Relaxed structures: P42/mnm SnO2(100) on Fm-3m Na2O(111)

4 cells of SnO2(100) on 5 of Na2O(111), with [001] along [1-21]; the film is strained by +4.3% and +1.6% in the plane and −3.5% along its normal. The learned potential PET-MAD placed the film on the substrate, for up to three pairs of terminations. DFT then relaxed up to 6 Å on each side of the interface, with the rest of the substrate held and the rest of the film rigid, and the same atoms of each slab alone.

The interface (60 Na, 94 O and 32 Sn atoms), relaxed in r2SCAN+rVV10:
186
Lattice="0 6.6883 0 -9.6538 -3.3442 0 0 0 51.2" pbc="T T F"
Na -7.717 -0.005 6.684
Na -3.856 -0.005 6.684
Na -9.648 3.339 6.684
Na -5.787 3.339 6.684
Na -1.925 3.339 6.684
O -7.718 -2.231 7.507
O -9.649 1.113 7.507
O -5.787 1.113 7.507
O -1.926 1.113 7.507
O -3.856 4.457 7.507
Na -9.648 -1.116 8.313
Na -5.786 -1.116 8.313
Na -7.717 2.228 8.313
Na -3.855 2.228 8.313
Na -1.925 5.572 8.313
Na -7.723 -2.232 9.89
Na -5.792 1.112 9.89
Na -1.931 1.112 9.89
Na -3.862 4.456 9.89
Na 0 4.456 9.89
O -9.651 -1.116 10.669
O -5.789 -1.116 10.669
O -7.72 2.228 10.669
O -3.859 2.228 10.669
O -1.928 5.572 10.669
Na -7.723 0 11.457
Na -3.862 0 11.457
Na 0 0 11.457
Na -5.792 3.344 11.457
Na -1.931 3.344 11.457
Na -5.792 -1.115 13.033
Na -7.723 2.229 13.033
Na -3.862 2.229 13.033
Na 0 2.229 13.033
Na -1.931 5.574 13.033
O -7.723 0 13.822
O -3.862 0 13.822
O 0 0 13.822
O -5.792 3.344 13.822
O -1.931 3.344 13.822
Na -7.723 -2.229 14.61
Na -5.792 1.115 14.61
Na -1.931 1.115 14.61
Na -3.862 4.459 14.61
Na 0 4.459 14.61
Na -7.723 0 16.186
Na -3.862 0 16.186
Na 0 0 16.186
Na -5.792 3.344 16.186
Na -1.931 3.344 16.186
O -7.723 -2.229 16.975
O -5.792 1.115 16.975
O -1.931 1.115 16.975
O -3.862 4.459 16.975
O 0 4.459 16.975
Na -5.792 -1.115 17.763
Na -7.723 2.229 17.763
Na -3.862 2.229 17.763
Na 0 2.229 17.763
Na -1.931 5.574 17.763
Na -7.725 -2.233 19.352
Na -5.795 1.117 19.355
Na -1.938 1.109 19.352
Na -3.867 4.462 19.356
Na 0 4.458 19.356
O -5.794 -1.12 20.131
O -7.727 2.232 20.133
O -3.87 2.231 20.131
O -0.003 2.224 20.121
O -1.936 5.575 20.127
Na -7.713 -0.007 20.929
Na -3.878 0.005 20.946
Na -0.007 0.001 20.938
Na -5.801 3.346 20.945
Na -1.936 3.337 20.919
Na -0.002 2.238 22.538
Na -1.936 5.56 22.532
Na -5.776 -1.141 22.6
Na -7.751 2.226 22.555
Na -3.883 2.259 22.569
O -7.749 -0.008 23.235
O -1.914 3.339 23.236
O -3.883 -0.004 23.274
O -0.021 -0.007 23.288
O -5.794 3.33 23.297
Na -7.753 -2.215 24.25
Na -5.876 1.147 24.249
Na -1.977 1.126 24.165
Na -0.025 4.499 24.32
Na -3.691 4.515 24.4
O -7.018 1.394 26.295
O -2.155 4.749 26.266
O -7.098 -1.939 26.374
O -2.261 1.397 26.364
Sn -6.494 -0.273 27.407
Sn -1.653 -0.274 27.399
Sn -6.486 3.068 27.389
Sn -1.658 3.07 27.39
O -5.419 1.396 28.245
O -0.575 1.399 28.23
O -5.393 4.743 28.216
O -0.588 4.739 28.24
O -7.931 -0.268 28.801
O -3.098 -0.28 28.791
O -7.926 3.061 28.791
O -3.102 3.075 28.783
Sn -8.844 -1.949 29.717
Sn -8.85 1.398 29.727
Sn -4.018 1.397 29.716
Sn -4.02 4.742 29.721
O -4.939 -0.276 30.597
O -4.937 3.07 30.597
O -0.112 3.067 30.6
O -0.113 6.415 30.597
O -7.328 -1.948 31.073
O -7.332 1.397 31.082
O -2.503 1.397 31.073
O -2.502 4.74 31.076
Sn -6.43 -0.277 32
Sn -1.603 -0.277 32
Sn -6.43 3.068 32
Sn -1.603 3.068 32
O -5.529 1.4 32.915
O -0.702 1.4 32.915
O -5.529 4.744 32.915
O -0.702 4.744 32.915
O -7.942 -0.272 33.379
O -3.115 -0.272 33.379
O -7.942 3.072 33.379
O -3.115 3.072 33.379
Sn -8.844 -1.949 34.293
Sn -8.844 1.395 34.293
Sn -4.017 1.395 34.293
Sn -4.017 4.74 34.293
O -4.92 -0.281 35.206
O -4.92 3.063 35.206
O -0.093 3.063 35.206
O -0.093 6.408 35.206
O -7.333 -1.953 35.673
O -7.333 1.391 35.673
O -2.506 1.391 35.673
O -2.506 4.736 35.673
Sn -6.43 -0.277 36.586
Sn -1.603 -0.277 36.586
Sn -6.43 3.068 36.586
Sn -1.603 3.068 36.586
O -5.529 1.4 37.501
O -0.702 1.4 37.501
O -5.529 4.744 37.501
O -0.702 4.744 37.501
O -7.942 -0.272 37.966
O -3.115 -0.272 37.966
O -7.942 3.072 37.966
O -3.115 3.072 37.966
Sn -8.844 -1.949 38.879
Sn -8.844 1.395 38.879
Sn -4.017 1.395 38.879
Sn -4.017 4.74 38.879
O -4.923 -0.276 39.783
O -4.923 3.068 39.783
O -0.096 3.068 39.783
O -0.096 6.412 39.783
O -7.343 -1.947 40.267
O -7.343 1.397 40.267
O -2.516 1.397 40.267
O -2.516 4.742 40.267
Sn -6.426 -0.276 41.166
Sn -1.6 -0.276 41.166
Sn -6.426 3.069 41.166
Sn -1.6 3.069 41.166
O -5.495 1.397 42.056
O -0.668 1.397 42.056
O -5.495 4.742 42.056
O -0.668 4.742 42.056
O -7.818 -0.274 42.633
O -2.991 -0.274 42.633
O -7.818 3.07 42.633
O -2.991 3.07 42.633
Sn -8.912 -1.947 43.501
Sn -8.912 1.397 43.501
Sn -4.085 1.397 43.501
Sn -4.085 4.741 43.501
O -9.487 -0.276 44.503
O -4.66 -0.276 44.503
O -9.487 3.068 44.503
O -4.66 3.068 44.503

The strained slab of P42/mnm SnO2(100) alone (64 O and 32 Sn atoms), relaxed in r2SCAN+rVV10:
96
Lattice="0 6.6883 0 -9.6538 -3.3442 0 0 0 32" pbc="T T F"
O -7.1 -1.949 6.949
O -7.1 1.395 6.949
O -2.275 1.395 6.949
O -2.275 4.74 6.949
Sn -6.519 -0.277 7.949
Sn -1.692 -0.277 7.948
Sn -6.518 3.067 7.949
Sn -1.692 3.067 7.948
O -5.418 1.396 8.812
O -0.591 1.396 8.812
O -5.418 4.74 8.812
O -0.591 4.74 8.812
O -7.923 -0.276 9.39
O -3.096 -0.276 9.389
O -7.922 3.068 9.39
O -3.095 3.068 9.389
Sn -8.857 -1.948 10.281
Sn -8.857 1.396 10.281
Sn -4.03 1.396 10.28
Sn -4.03 4.74 10.28
O -4.946 -0.276 11.176
O -4.946 3.068 11.177
O -0.119 3.068 11.176
O -0.119 6.413 11.176
O -7.352 -1.949 11.657
O -7.352 1.395 11.657
O -2.525 1.395 11.657
O -2.525 4.739 11.657
Sn -6.445 -0.278 12.56
Sn -1.618 -0.278 12.56
Sn -6.445 3.067 12.56
Sn -1.618 3.067 12.56
O -5.544 1.399 13.476
O -0.717 1.399 13.476
O -5.544 4.743 13.476
O -0.717 4.743 13.476
O -7.957 -0.273 13.94
O -3.13 -0.273 13.94
O -7.957 3.071 13.94
O -3.13 3.071 13.94
Sn -8.858 -1.95 14.854
Sn -8.858 1.394 14.854
Sn -4.032 1.394 14.854
Sn -4.032 4.739 14.854
O -4.934 -0.282 15.767
O -4.934 3.062 15.767
O -0.108 3.062 15.767
O -0.108 6.407 15.767
O -7.347 -1.954 16.234
O -7.347 1.39 16.234
O -2.521 1.39 16.234
O -2.521 4.734 16.234
Sn -6.445 -0.278 17.147
Sn -1.618 -0.278 17.147
Sn -6.445 3.067 17.147
Sn -1.618 3.067 17.147
O -5.544 1.399 18.062
O -0.717 1.399 18.062
O -5.544 4.743 18.062
O -0.717 4.743 18.062
O -7.957 -0.273 18.526
O -3.13 -0.273 18.526
O -7.957 3.071 18.526
O -3.13 3.071 18.526
Sn -8.858 -1.95 19.44
Sn -8.858 1.394 19.44
Sn -4.032 1.394 19.44
Sn -4.032 4.739 19.44
O -4.937 -0.277 20.344
O -4.937 3.067 20.344
O -0.11 3.067 20.344
O -0.11 6.411 20.344
O -7.358 -1.948 20.828
O -7.358 1.396 20.828
O -2.531 1.396 20.828
O -2.531 4.74 20.828
Sn -6.441 -0.277 21.727
Sn -1.614 -0.277 21.727
Sn -6.441 3.067 21.727
Sn -1.614 3.068 21.727
O -5.51 1.396 22.617
O -0.683 1.396 22.617
O -5.51 4.74 22.617
O -0.683 4.74 22.617
O -7.833 -0.275 23.194
O -3.006 -0.275 23.194
O -7.833 3.069 23.194
O -3.006 3.069 23.194
Sn -8.927 -1.948 24.061
Sn -8.927 1.396 24.061
Sn -4.1 1.396 24.061
Sn -4.1 4.74 24.061
O -9.501 -0.277 25.064
O -4.675 -0.277 25.064
O -9.501 3.067 25.064
O -4.675 3.067 25.064
